Relaxed crystal structures

Sn3WO6 (C2/c), relaxed in r2SCAN+rVV10:
{"group": "C2/c", "cell": {"a": 8.055, "b": 9.993, "c": 10.165, "beta": 127.57}, "sites": [["W", "4a", 0, 0, 0], ["Sn", "4e", 0, 0.2048, 0.25], ["Sn", "8f", 0.7255, 0.8987, 0.1171], ["O", "8f", -0.0041, 0.8483, 0.1161], ["O", "8f", 0.7948, 0.0788, 1.0167], ["O", "8f", 0.206, 0.0763, 0.2151]]}
